Relaxed surfaces of CaTiPd2Bi2 (I-42d)

Miller indices refer to the conventional cell with roughly a = 6.6 Å, c = 13.2 Å. A slab's termination, or an adsorbate's site, needn't be the most stable one. Unless it was free, the lattice is the bulk crystal's, which may come from another functional.

A (001) slab (8 Bi, 4 Ca, 8 Pd and 4 Ti atoms), relaxed in r2SCAN:
24
Lattice="6.4781 0 0 0 6.4781 0 0 0 28.1493" pbc="T T F"
Pd 2.104 1.297 8.048
Bi 6.369 6.401 8.957
Ca 0.06 3.233 9.054
Bi 3.371 3.47 9.111
Ti 3.332 6.377 9.46
Pd 4.952 1.42 10.858
Pd 1.542 5.138 10.863
Bi 0 3.28 12.365
Ca 3.239 3.272 12.363
Ti 0 0.035 12.452
Bi 3.243 0.042 12.558
Pd 1.404 1.66 14.076
Pd 5.074 4.899 14.073
Bi 3.236 3.281 15.591
Ti 0 3.274 15.698
Bi 0 0.041 15.784
Ca 3.239 0.033 15.786
Pd 4.936 1.899 17.286
Pd 1.526 4.659 17.291
Ti 3.146 3.138 18.689
Bi 3.107 0.231 19.039
Ca 6.418 6.472 19.095
Bi 0.109 3.162 19.192
Pd 4.374 4.536 20.102

A (001) slab (8 Bi, 4 Ca, 8 Pd and 4 Ti atoms), relaxed in r2SCAN with the first 12 atoms held:
24
Lattice="6.4781 0 0 0 6.4781 0 0 0 26.5867" pbc="T T F"
Bi 3.239 3.239 10.792
Bi 0 0 10.949
Ca 3.239 0 10.871
Ti 0 3.239 10.871
Pd 4.859 1.86 12.512
Pd 1.62 4.618 12.512
Bi 3.239 0 14.075
Ca 0 0 14.153
Bi 0 3.239 14.232
Ti 3.239 3.239 14.153
Pd 1.86 1.62 15.794
Pd 4.618 4.859 15.794
Bi 0 3.239 7.444
Ca 3.239 3.239 7.424
Bi 3.239 0 7.565
Ti 0 0 7.922
Pd 1.401 1.673 9.285
Pd 5.077 4.805 9.285
Ti 3.239 0 17.198
Bi 0 0 17.442
Ca 0 3.239 17.611
Bi 3.239 3.239 17.637
Pd 4.465 1.13 18.873
Pd 2.014 5.348 18.873

A (101) slab (16 Bi, 8 Ca, 16 Pd and 8 Ti atoms), relaxed in r2SCAN:
48
Lattice="6.4781 0 0 0 14.6405 0 0 0 26.6389" pbc="T T F"
Bi 3.136 9.507 7.987
Ca 6.423 10.177 8.123
Ca 3.34 2.861 8.205
Bi 0.094 3.132 8.267
Pd 4.005 12.047 8.529
Pd 1.472 0.803 9.342
Pd 4.965 7.727 9.257
Bi 3.233 5.696 9.522
Bi 6.388 13.222 9.451
Ti 0.043 5.652 9.877
Pd 1.963 10.962 10.21
Ti 3.018 13.386 10.159
Pd 5.058 3.606 10.552
Ti 3.316 8.733 10.986
Bi 0.138 8.865 11.064
Ti 0.038 1.538 11.247
Bi 3.239 1.593 11.276
Pd 1.709 6.681 11.644
Pd 4.964 14.129 11.744
Ca 0.1 11.786 12.431
Bi 3.312 11.824 12.583
Bi 0.064 4.48 12.7
Ca 3.296 4.465 12.656
Pd 4.713 9.56 13.15
Pd 1.474 2.291 13.489
Bi 3.303 7.371 13.939
Ca 0.057 7.387 13.983
Bi 0.073 0.027 14.056
Ca 3.339 0.065 14.208
Pd 1.725 12.363 14.895
Pd 4.948 5.17 14.995
Bi 0 10.259 15.363
Ti 3.277 10.313 15.392
Bi 3.377 2.987 15.575
Ti 0.077 3.118 15.653
Pd 1.819 8.246 16.087
Pd 5.202 0.889 16.429
Ti 6.258 13.106 16.48
Ti 3.282 6.2 16.762
Bi 6.472 6.155 17.117
Bi 3.149 13.27 17.187
Pd 4.711 11.048 17.297
Pd 1.726 4.124 17.382
Pd 0.766 14.445 18.11
Bi 3.333 8.719 18.372
Ca 0.101 8.99 18.434
Ca 3.184 1.674 18.516
Bi 6.375 2.344 18.652

A (100) slab (16 Bi, 8 Ca, 16 Pd and 8 Ti atoms), relaxed in r2SCAN:
48
Lattice="6.4781 0 0 0 13.1293 0 0 0 27.9763" pbc="T T F"
Pd 1.604 1.813 8.032
Pd 4.25 11.885 7.977
Ca 3.132 6.551 8.949
Ca 6.443 9.711 8.958
Bi 6.439 13.106 9.038
Bi 3.449 3.434 9.062
Bi 6.368 6.341 9.094
Bi 3.144 9.68 9.086
Ti 3.144 0.229 9.427
Ti 0.029 3.299 9.435
Pd 4.895 1.656 10.675
Pd 1.782 11.464 10.743
Pd 1.493 4.92 10.849
Pd 4.863 8.137 10.889
Ti 0 6.545 12.318
Bi 3.294 6.472 12.344
Ti 3.231 9.79 12.261
Bi 6.44 9.874 12.276
Bi 3.194 0.038 12.426
Ca 3.273 3.264 12.431
Ca 6.47 13.093 12.38
Bi 0.066 3.201 12.478
Pd 1.608 8.173 13.67
Pd 4.621 11.443 13.943
Pd 5.096 4.878 14.033
Pd 1.631 1.608 14.306
Bi 3.173 9.766 15.499
Ca 6.444 9.829 15.546
Ca 3.247 6.529 15.596
Bi 0.045 6.603 15.55
Bi 6.423 13.036 15.632
Ti 0.008 3.225 15.715
Bi 3.277 3.309 15.7
Ti 3.239 13.11 15.659
Pd 4.855 1.572 17.087
Pd 1.746 11.484 17.128
Pd 1.457 4.9 17.234
Pd 4.822 8.221 17.301
Ti 0.095 6.794 18.55
Ti 3.21 9.864 18.541
Bi 0.095 3.115 18.89
Bi 3.278 6.541 18.939
Bi 6.268 9.998 18.914
Bi 3.349 12.906 18.882
Ca 3.274 3.146 19.018
Ca 0.107 13.116 19.027
Pd 1.635 8.378 19.944
Pd 5.467 5.32 20

A (103) slab (24 Bi, 12 Ca, 24 Pd and 12 Ti atoms), relaxed in r2SCAN with the first 26 atoms held:
72
Lattice="12.1659 0 0 3.4495 12.4886 0 0 0 25.8993" pbc="T T F"
Pd 3.548 3.811 11.136
Pd 5.273 10.056 11.136
Bi 6.18 5.014 11.525
Bi 7.905 11.258 11.525
Ti 5.36 1.88 11.59
Ti 7.084 8.124 11.59
Pd 7.778 2.892 12.177
Pd 9.503 9.136 12.177
Bi 10.538 3.81 12.431
Bi 12.263 10.054 12.431
Ca 9.718 0.676 12.496
Ca 11.443 6.92 12.496
Pd 12.392 1.867 12.95
Pd 14.117 8.111 12.95
Ca 3.635 5.717 13.403
Ca 5.36 11.961 13.403
Bi 2.815 2.583 13.468
Bi 4.54 8.827 13.468
Pd 4.712 0.379 13.722
Pd 6.437 6.623 13.722
Ti 7.993 4.513 14.31
Ti 9.718 10.757 14.31
Bi 7.173 1.379 14.375
Bi 8.898 7.623 14.375
Pd 10.54 5.241 14.763
Pd 12.264 11.485 14.763
Bi 12.279 4.357 7.554
Bi 13.211 9.929 7.707
Ti 10.695 0.186 8.36
Bi 3.642 2.524 8.616
Pd 10.499 2.567 8.615
Ti 12.26 7.052 8.556
Bi 5.238 8.813 8.583
Pd 0.916 1.74 8.654
Ca 4.407 5.604 8.748
Pd 2.556 7.895 8.746
Ca 6.256 11.844 8.773
Pd 5.464 0.629 9.573
Bi 8.205 1.236 9.637
Pd 7.011 6.909 9.556
Ca 10.591 10.551 9.625
Ca 8.732 4.458 9.665
Bi 9.737 7.506 9.751
Pd 11.591 5.08 10.191
Pd 13.389 11.298 10.22
Ti 1.043 3.103 10.742
Bi 3.719 12.461 10.715
Bi 1.928 6.185 10.777
Ti 2.818 9.3 10.754
Ti 12.323 3.365 15.137
Bi 13.132 6.47 15.132
Bi 11.41 0.241 15.172
Ti 13.979 9.571 15.156
Pd 2.559 4.262 15.673
Pd 4.236 10.462 15.683
Bi 5.405 5.342 16.147
Ca 4.622 2.22 16.224
Pd 7.434 3.429 16.341
Ca 6.256 8.384 16.279
Pd 9.028 9.714 16.329
Bi 6.99 11.621 16.26
Ca 8.996 0.992 17.145
Ca 10.661 7.239 17.133
Pd 11.95 2.035 17.24
Pd 13.443 8.249 17.165
Bi 9.977 4.112 17.297
Bi 11.574 10.404 17.281
Ti 2.998 6.238 17.351
Ti 4.281 11.975 17.565
Pd 2.385 1.258 17.721
Bi 3.649 9.167 18.177
Bi 1.782 3.851 18.355

A (110) slab (12 Bi, 6 Ca, 12 Pd and 6 Ti atoms), relaxed in r2SCAN:
36
Lattice="8.0049 0 0 -2.7623 7.5132 0 0 0 26.8114" pbc="T T F"
Bi 3.846 5.655 7.399
Ca 3.93 0.013 7.527
Bi 1.151 2.149 7.474
Pd -1.49 6.295 7.766
Pd 3.923 3.01 7.986
Ti 6.566 3.833 8.077
Ca 0.065 0.001 9.894
Bi 5.362 1.75 9.934
Pd 0.078 2.933 9.928
Ti 2.621 3.722 9.968
Bi -0.002 5.696 10.028
Pd 2.588 6.415 10.039
Pd 3.899 2.645 12.078
Bi 4.023 5.586 12.224
Bi 1.273 1.883 12.294
Ca 6.63 3.738 12.286
Ti 1.299 7.494 12.263
Pd -1.276 6.685 12.432
Pd 2.727 6.685 14.379
Bi 5.275 1.883 14.517
Ca 2.627 3.738 14.526
Ti -2.703 7.494 14.549
Bi 0.021 5.586 14.588
Pd -0.104 2.645 14.734
Ti 6.623 3.722 16.843
Bi 4.001 5.696 16.783
Pd -1.414 6.415 16.773
Ca 4.067 0.001 16.918
Bi 1.36 1.75 16.878
Pd 4.081 2.933 16.884
Ti 2.563 3.833 18.734
Pd -0.08 3.01 18.825
Pd 2.513 6.295 19.045
Ca 7.932 0.013 19.284
Bi 5.154 2.149 19.337
Bi -0.156 5.655 19.412

A (102) slab (20 Bi, 10 Ca, 20 Pd and 10 Ti atoms), relaxed in r2SCAN:
60
Lattice="6.4781 0 0 0 18.4457 0 0 0 24.5838" pbc="T T F"
Bi 2.995 4.79 7.44
Bi 3.073 9.101 7.393
Bi 3.236 13.482 7.453
Ca 0.01 13.694 7.541
Ca 6.357 0.019 7.59
Bi 3.115 18.438 7.579
Pd 4.973 2.785 7.742
Pd 5.024 6.935 7.806
Pd 4.43 15.99 7.949
Ti 6.469 4.751 8.002
Ti 6.461 9.16 8.025
Pd 4.808 11.154 7.997
Bi 0.074 16.077 9.845
Ca 3.288 2.361 9.884
Pd 1.708 9.408 9.889
Pd 1.903 13.852 9.908
Bi 0.077 2.264 9.958
Ca 3.281 6.929 9.986
Bi 0.067 11.612 10.03
Ti 3.28 11.565 10.002
Ti 3.252 16.24 10
Pd 1.397 4.667 10.095
Bi 0.035 7.03 10.108
Pd 1.611 18.336 10.119
Pd 4.935 16.386 12.09
Ti 0.012 0.059 12.221
Ca 0.068 13.888 12.232
Bi 3.268 0.132 12.299
Pd 5.106 2.367 12.292
Bi 3.268 4.602 12.284
Bi 3.307 9.217 12.303
Pd 4.692 11.59 12.292
Bi 3.307 13.962 12.281
Ti 0.012 4.675 12.363
Ca 0.068 9.292 12.352
Pd 4.935 6.793 12.494
Pd 1.397 0.067 14.489
Pd 1.611 4.844 14.465
Bi 0.035 16.149 14.476
Bi 0.077 2.47 14.626
Ti 3.252 6.94 14.583
Bi 0.067 11.568 14.553
Ti 3.28 11.615 14.582
Ca 3.281 16.25 14.598
Ca 3.288 2.373 14.7
Bi 0.074 7.102 14.739
Pd 1.903 9.328 14.676
Pd 1.708 13.771 14.695
Pd 4.43 7.19 16.635
Pd 4.808 12.026 16.587
Ti 6.461 14.02 16.559
Ti 6.469 18.428 16.582
Pd 4.973 1.949 16.842
Pd 5.024 16.245 16.777
Bi 3.115 4.741 17.005
Ca 6.357 4.715 16.993
Ca 0.01 9.485 17.042
Bi 3.236 9.698 17.13
Bi 2.995 18.39 17.144
Bi 3.073 14.079 17.191

A (105) slab (40 Bi, 20 Ca, 40 Pd and 20 Ti atoms), relaxed in r2SCAN:
120
Lattice="6.4781 0 0 0 34.9504 0 0 0 27.1877" pbc="T T F"
Bi 3.155 0.307 7.616
Bi 6.385 17.997 7.632
Ca 6.378 0.491 7.738
Pd 1.655 6.485 7.666
Ca 3.128 18.178 7.768
Bi 6.055 8.264 8.036
Pd 5.269 13.867 8.269
Bi 2.725 25.708 8.321
Pd 2.039 31.143 8.402
Ti 3.233 7.846 8.772
Pd 4.384 2.505 8.906
Bi 3.078 15.346 8.966
Pd 1.134 20.146 9.005
Bi 6.324 32.649 9.037
Ti 0.017 25.271 9.076
Ti 0.15 15.523 9.225
Ti 3.397 32.833 9.298
Bi 3.179 4.942 9.423
Ca 6.403 4.928 9.427
Pd 1.504 9.749 9.428
Ca 3.199 22.552 9.529
Bi 6.391 22.533 9.668
Pd 4.741 27.068 9.655
Bi 0.125 12.168 9.985
Ca 3.334 12.269 9.977
Pd 5.05 17.475 10.038
Pd 1.814 34.808 10.031
Ca 0.102 29.61 10.145
Bi 3.367 29.518 10.194
Pd 4.988 7.275 10.477
Bi 0.008 1.905 10.725
Bi 3.233 19.492 10.802
Pd 1.758 24.758 10.794
Ti 3.234 1.867 10.893
Ti 6.472 19.444 10.985
Pd 1.435 14.287 11.219
Pd 4.684 31.671 11.339
Ti 0.03 9.182 11.378
Bi 3.291 9.279 11.431
Pd 1.652 3.85 11.73
Ti 3.282 26.62 11.682
Bi 0.02 26.719 11.723
Pd 4.887 21.357 11.918
Ca 3.259 16.434 12.025
Ca 0.026 33.842 12.057
Pd 5.13 11.337 12.209
Bi 0.024 16.469 12.172
Bi 3.269 33.888 12.199
Pd 1.883 28.772 12.447
Bi 0.067 6.1 12.524
Ca 3.296 6.138 12.501
Ca 0.061 23.605 12.79
Bi 3.316 23.568 12.783
Pd 4.896 1.256 12.885
Pd 1.654 18.756 12.95
Bi 3.284 13.361 13.129
Ti 0.041 13.4 13.226
Bi 0.042 30.807 13.293
Pd 1.45 8.296 13.435
Ti 3.283 30.859 13.378
Ti 0.044 3.181 13.809
Pd 4.689 25.745 13.753
Bi 3.281 3.234 13.895
Ti 3.28 20.641 13.961
Bi 0.045 20.679 14.059
Pd 4.893 15.285 14.238
Pd 1.656 32.784 14.302
Ca 3.3 10.435 14.398
Bi 0.077 10.472 14.405
Pd 5.122 5.268 14.741
Ca 0.057 27.902 14.687
Bi 3.306 27.941 14.664
Bi 0.03 0.152 14.989
Bi 3.263 17.571 15.015
Pd 1.891 22.703 14.979
Ca 3.265 0.198 15.131
Ca 0.02 17.606 15.162
Pd 1.648 12.683 15.269
Bi 3.259 7.321 15.465
Ti 0.043 7.42 15.505
Pd 4.891 30.19 15.458
Pd 1.445 2.369 15.849
Bi 0.052 24.761 15.756
Ti 3.269 24.858 15.81
Pd 4.674 19.753 15.969
Ti 3.233 14.596 16.202
Ti 6.473 32.173 16.295
Pd 4.997 9.282 16.394
Bi 6.472 14.549 16.386
Bi 3.247 32.136 16.462
Pd 1.749 26.765 16.711
Ca 3.341 4.43 17.043
Bi 0.128 4.523 16.994
Pd 1.811 16.566 17.149
Ca 0.095 21.771 17.211
Bi 3.364 21.872 17.203
Pd 5.053 34.183 17.157
Pd 1.502 6.972 17.532
Bi 3.152 11.507 17.52
Ca 6.439 11.488 17.659
Pd 4.743 24.291 17.76
Ca 3.164 29.113 17.761
Bi 6.418 29.098 17.764
Ti 0.158 1.207 17.89
Ti 3.389 18.517 17.962
Ti 3.256 8.769 18.112
Bi 3.085 1.391 18.151
Pd 4.373 13.894 18.183
Bi 6.318 18.695 18.222
Pd 1.145 31.535 18.282
Ti 6.472 26.194 18.416
Pd 5.278 2.897 18.785
Bi 5.964 8.333 18.867
Pd 2.03 20.173 18.919
Bi 2.816 25.776 19.151
Ca 6.367 15.862 19.42
Ca 3.139 33.549 19.449
Pd 4.894 27.556 19.522
Bi 3.146 16.043 19.556
Bi 6.394 33.734 19.572

A (211) slab (16 Bi, 8 Ca, 16 Pd and 8 Ti atoms), relaxed in r2SCAN with the first 19 atoms held:
48
Lattice="8.0049 0 0 0.141 12.1651 0 0 0 25.8946" pbc="T T F"
Pd 1.249 0.073 11.151
Bi 6.63 0.836 11.278
Ca 2.762 6.96 11.295
Pd 8.013 8.023 11.544
Ti 1.381 2.618 12.002
Bi 5.39 8.659 11.985
Pd 6.827 3.423 12.146
Bi 4.137 4.399 12.727
Ti 0.141 10.44 12.71
Pd 5.586 11.117 13.168
Bi 2.756 0.057 13.434
Ca 6.765 6.098 13.417
Pd 4.011 7.033 13.98
Ca 5.384 1.755 14.124
Bi 1.387 7.796 14.107
Pd 2.63 2.818 14.373
Bi 8.011 3.454 14.814
Ti 4.143 9.578 14.831
Pd 1.584 10.383 14.975
Bi 5.43 10.336 7.526
Ca 1.311 4.36 7.75
Pd 7.82 9.063 7.786
Bi 3.951 5.974 8.32
Ca 8.071 12.082 8.403
Pd 6.518 5.223 8.474
Pd 5.282 1.211 8.905
Bi 2.535 1.724 9.048
Ti 6.552 7.758 9.292
Pd 4.255 8.612 9.373
Bi 1.53 9.58 9.874
Ti 5.254 3.507 9.962
Pd 2.767 4.132 10.367
Ca 4.17 11.323 10.444
Bi 0.154 5.256 10.595
Ti 2.655 5.265 15.446
Bi 6.978 11.256 15.617
Pd 0.211 5.987 15.887
Ti 4.247 12.078 16.147
Bi 5.364 6.898 16.423
Pd 6.497 1.781 16.544
Ca 1.192 1.133 16.825
Pd 5.272 9.578 16.97
Ti 6.517 4.356 17.146
Bi 3.993 2.519 17.249
Ca 0.235 8.477 17.228
Pd 3.602 5.17 17.637
Bi 2.733 10.396 17.674
Bi 0.859 5.09 18.446

A (103) slab (48 Bi, 24 Ca, 48 Pd and 24 Ti atoms), relaxed in r2SCAN:
144
Lattice="12.9563 0 0 6.4781 23.4537 0 0 0 25.8993" pbc="T T F"
Bi 9.06 1.943 7.303
Bi 13.814 12.815 7.571
Bi 6.714 13.297 7.557
Pd 4.808 15.303 7.65
Bi 3.652 1.542 7.745
Bi 16.295 21.047 8.445
Bi 13.003 8.828 8.536
Bi 6.559 9.126 8.544
Ti 9.523 13.275 8.456
Ti 16.426 13.546 8.521
Ti 6.577 1.937 8.579
Ca 3.223 9.182 8.617
Pd 11.559 11.256 8.601
Ca 9.749 8.779 8.738
Bi 9.937 20.47 8.686
Pd 8.5 22.917 8.687
Pd 5.005 11.502 8.771
Ca 6.573 20.493 8.839
Ca 13.093 20.903 8.812
Pd 14.735 23.399 8.927
Ca 3.238 4.632 9.242
Pd 11.822 13.905 9.153
Bi 12.915 4.09 9.334
Pd 5.196 6.931 9.505
Ca 13.111 16.476 9.524
Ca 9.574 4.214 9.574
Pd 11.682 6.573 9.551
Bi 9.844 15.859 9.564
Pd 8.521 18.307 9.686
Ti 1.661 1.963 9.805
Ca 6.536 15.951 9.813
Bi 16.251 16.283 9.814
Pd 15.169 18.916 9.826
Bi 6.369 4.407 9.862
Pd 10.57 1.451 9.957
Pd 14.495 13.814 10.165
Pd 4.57 1.999 10.307
Pd 7.83 13.428 10.264
Bi 19.268 23.25 10.42
Ti 12.925 11.703 10.642
Bi 9.72 11.392 10.695
Ti 9.771 23.144 10.683
Ti 6.403 11.417 10.814
Bi 16.107 11.586 10.796
Pd 14.235 9.408 10.992
Ti 15.937 22.995 10.981
Bi 12.831 23.314 10.953
Pd 7.844 9.205 11.074
Pd 17.295 20.731 11.085
Pd 11.122 21.024 11.221
Bi 3.048 7.171 11.28
Bi 9.662 6.993 11.508
Ti 12.835 7.137 11.545
Bi 6.426 18.718 11.535
Ti 6.441 7.037 11.573
Ti 9.744 18.866 11.673
Bi 12.946 18.921 11.653
Pd 14.322 5.031 11.8
Ti 16.098 18.645 12.016
Pd 11.288 16.737 12.056
Ca 12.552 2.564 12.207
Pd 7.999 4.931 12.169
Pd 4.826 16.653 12.308
Bi 9.46 2.484 12.444
Bi 2.98 2.795 12.354
Ca 9.661 14.255 12.438
Bi 12.883 14.366 12.38
Ca 16.128 14.316 12.518
Pd 1.623 0.406 12.588
Ca 6.253 2.597 12.641
Bi 6.407 14.245 12.58
Pd 11.52 11.987 12.946
Pd 4.964 11.954 12.998
Pd 8.11 0.205 13.2
Ca 6.296 21.442 13.203
Ca 3.118 9.688 13.315
Bi 12.814 9.598 13.369
Bi 6.396 9.664 13.422
Ca 9.546 9.682 13.367
Bi 9.484 21.573 13.397
Pd 4.738 7.336 13.529
Bi 16.001 21.28 13.574
Pd 8.08 19.088 13.736
Pd 11.229 7.292 13.822
Ca 12.707 21.452 13.79
Ti 3.031 5.44 13.901
Pd 14.402 18.937 14.024
Bi 12.859 5.094 14.218
Ti 9.676 5.16 14.23
Ti 12.87 16.844 14.235
Ti 6.544 16.902 14.297
Bi 9.691 16.953 14.346
Bi 6.328 5.284 14.364
Bi 16.117 16.858 14.56
Pd 11.027 2.928 14.715
Pd 4.278 3.31 14.813
Pd 7.944 14.707 14.826
Pd 14.274 14.709 14.777
Bi 12.864 0.74 14.918
Ti 2.97 1.063 14.878
Bi 16.031 12.4 15.106
Ti 12.983 12.524 15.062
Ti 9.67 0.703 15.237
Ti 6.452 12.445 15.22
Bi 9.748 12.47 15.222
Bi 6.261 0.905 15.343
Pd 14.313 10.181 15.566
Pd 17.697 22.022 15.639
Pd 7.965 10.434 15.723
Pd 10.576 22.54 15.807
Bi 3.177 7.781 15.961
Ti 11.442 10.225 15.956
Pd 2.061 5.128 16.08
Bi 6.483 19.589 16.051
Pd 8.413 5.646 16.213
Ca 6.372 7.974 16.178
Ca 9.756 19.77 16.2
Bi 9.739 8.065 16.263
Pd 5.315 17.1 16.347
Pd 11.711 17.33 16.272
Ca 13.011 7.466 16.443
Ca 16.305 19.489 16.552
Bi 13.05 19.746 16.587
Pd 14.852 21.954 16.591
Pd 1.837 0.664 16.999
Ca 12.958 3.072 17.12
Ca 6.434 3.554 17.115
Pd 4.908 12.579 17.096
Pd 11.807 12.682 17.12
Ca 9.867 15.097 17.113
Pd 8.28 1.111 17.246
Bi 9.785 3.457 17.202
Ti 3.414 10.304 17.237
Ca 16.265 14.968 17.188
Bi 6.616 14.846 17.315
Bi 13.119 15.173 17.342
Ti 6.644 22.245 17.336
Ti 12.52 22.333 17.433
Bi 3.244 3.084 17.472
Bi 6.14 10.427 18.085
Bi 13.365 10.57 18.106
Bi 16.938 22.894 18.224
Pd 7.863 20.452 18.309
Bi 9.803 22.373 18.581
